GdGeO (C2/m)

This crystal was modelled from GdSiO (R-3m; itself a constructed crystal) by replacing Si by Ge.

We optimised the atoms and lattice with plane-wave PBEsol, keeping the symmetry. For comparison we relaxed it with the hybrid HSE06 and the machine-learned potential SevenNet-l3i5.

Computing times, on virtual CPUs of a shared AMD EPYC server
Method | k-points | One run
PBEsol | 8×5×4 | 65 s on 2 CPUs
r2SCAN | 8×5×4 | 1.8 min on 2 CPUs
HSE06 | 8×5×4 | 46 s on 16 CPUs
SevenNet-l3i5 | n/a | under 1 s on 1 CPU
One run is the wall time to compute the 12-atom cell from scratch, at fixed geometry with those k-points, plus any analysis of its bands, orbitals and charges, which differs between methods.

To within 0.02 Å, the relaxed crystal has the higher symmetry R-3m. In a test of crystals so near a higher symmetry, about one in twenty had stopped over 1 meV per atom short of its minimum. PBEsol: Without U the 4f levels lie too near the Fermi level. HSE06: An open 4f shell can settle in one of several states, which need not be the lowest. Bulk GdGeO was computed with one antiparallel order, which can lower its symmetry. At its relaxed geometry under PBEsol, the parallel order ends about 15 meV per magnetic atom higher, and no other order was tried.

Method | Band gap (eV) | Formation energy (eV/atom) | Volume per atom (Å³) | Bulk modulus (GPa)
PBEsol | 0.59 | −2.254 | 17.86 | 101
HSE06 | 1.40 | −2.232 | 18.35 | n/a
SevenNet-l3i5 | n/a | −2.221 | 18.33 | 95

In PBEsol the gap is nearly direct; the valence edge is mainly Ge p; the conduction edge is mainly Gd f. The hybrid DD-PBE0 in a DFT program has no result, as it needs a permittivity, and no sound one was reached.

At 0 K, PBEsol finds no imaginary vibration at the zone centre.

The crystal is monoclinic (C2/m). Its 12-atom cell in extended XYZ format, in Å:
12
Lattice="-1.9275 -3.3352 0 -5.7742 3.3372 0 -1.9241 1.1121 -8.3427" pbc="T T T"
O -5.774 3.337 -3.285
O -1.924 1.112 -5.058
O -3.851 0.001 -3.285
O -5.775 1.113 -5.058
Ge -1.926 -1.111 -0.552
Ge -7.7 2.225 -7.79
Ge -3.85 2.225 -0.552
Ge -3.849 2.224 -7.79
Gd -5.773 3.337 -5.595
Gd -1.925 1.113 -2.747
Gd -3.85 0 -5.595
Gd -5.776 1.114 -2.747